Relaxed crystal structures

Ba3Y(BO3)3 (R-3), relaxed in r2SCAN:
{"group": "R-3", "cell": {"a": 12.906, "c": 9.58}, "sites": [["Ba", "18f", 0.04, 0.4687, 0.3088], ["Y", "3a", 0, 0, 0], ["Y", "3b", 0, 0, 0.5], ["B", "18f", 0.0573, 0.1936, 0.2357], ["O", "18f", 0.0081, 0.2595, 0.1882], ["O", "18f", 0.0396, 0.8825, 0.1455], ["O", "18f", 0.0524, 0.1662, 0.3766]]}
